Relaxed structures: AuSn with Cu on 1 of 10 Au sites and In on 2 of 10 Sn sites

The cell and atoms relaxed within their starting symmetry. The learned potential PET-MAD chose the sites of any additives.

The crystal (Au9CuIn2Sn8), relaxed in r2SCAN:
20
Lattice="7.0259 0.006 -0.0256 0.0062 7.4728 0.0152 -0.3869 -3.7191 8.5081" pbc="T T T"
Au 6.957 0.002 0.058
Sn 2.478 1.223 0.825
Sn 5.889 2.446 0.878
Cu 4.835 -0.02 1.684
Au 1.321 3.742 1.691
Sn 3.772 5.014 2.547
Sn 0.19 6.258 2.604
Au 2.722 0.003 3.322
Au 6.206 3.745 3.42
Sn 5.101 1.231 4.152
In 1.623 2.495 4.241
Au 0.51 0.034 5.106
Au 4.01 3.721 5.126
In 2.904 -1.231 5.908
Sn 6.396 -2.458 5.965
Au 5.295 0.053 6.774
Au 1.765 3.773 6.797
Sn 0.697 1.28 7.642
Sn 4.177 2.539 7.731
Au 3.115 0.012 8.487
